Computed properties of Pt4AgPdSi2 (Cm)

This crystal was modelled from Pt2PdGe (C2/m; itself a constructed crystal) by replacing 50% of the Pd by Ag in an ordered pattern, then replacing Ge by Si.

Method
PBEsol: plane-wave DFT (our DFT code), gave the structure
HSE06: hybrid DFT (our DFT code), relaxed for itself
HSE12s+SOC: hybrid DFT (our DFT code), relaxed for itself
PET-OMAD-S: machine-learned potential, relaxed for itself

Computing times, on virtual CPUs of a shared AMD EPYC server
Method | k-points | One run
PBEsol (our DFT code) | 9×9×9 | 3 min on 1 CPU
OFR2 (VASP) | 9×9×9 | not given
r2SCAN (GPAW) | 9×9×9 | not given
HSE06 (our DFT code) | 7×7×7 | 71 s on 8 CPUs
HSE12s+SOC (our DFT code) | 7×7×7 | 6.3 min on 16 CPUs
PET-OMAD-S | n/a | under 1 s on 1 CPU
One run is the wall time to compute the 8-atom cell from scratch, at fixed geometry with those k-points, plus any analysis of its bands, orbitals and charges, which differs between methods.

HSE06 tends to make a metal's bands too wide and its moments too large, so a GGA is often nearer to measurement. HSE12s+SOC tends to make a metal's bands too wide and its moments too large, so a GGA is often nearer to measurement. HSE12s is a refit of the screened hybrid HSE06, with more exact exchange of half the range. The density of states is a broadened average over interpolated bands, and can be 20% or more from the value at the Fermi level itself.

Structure
data_Pt4AgPdSi2
_symmetry_space_group_name_H-M 'Cm'
_symmetry_Int_Tables_number 8
_cell_length_a 7.705
_cell_length_b 7.759
_cell_length_c 5.446
_cell_angle_alpha 90
_cell_angle_beta 133.45
_cell_angle_gamma 90
loop_
_atom_site_label
_atom_site_fract_x
_atom_site_fract_y
_atom_site_fract_z
Si1 0.7369 0 0.5258
Si2 0.2793 0 0.4778
Pd1 0.7068 0 0.0645
Ag1 0.2754 0 0.9268
Pt1 0.4993 0.3115 0.0037
Pt2 0.0015 0.2747 0.4989

Properties
Method | Formation energy (eV/atom) | Volume per atom (Å³) | Bulk modulus (GPa) | Density of states at E_F (states/eV per atom)
PBEsol | −0.451 | 14.77 | n/a | 0.37
HSE06 | −0.538 | 15.05 | n/a | 0.28
HSE12s+SOC | n/a | 14.97 | n/a | 0.28
PET-OMAD-S | −0.447 | 14.76 | 182 | n/a

It has no band gap in PBEsol. It has none in HSE06 or HSE12s+SOC either.

Stability
At 0 K, PET-OMAD-S finds no imaginary vibration in a supercell of 64 atoms.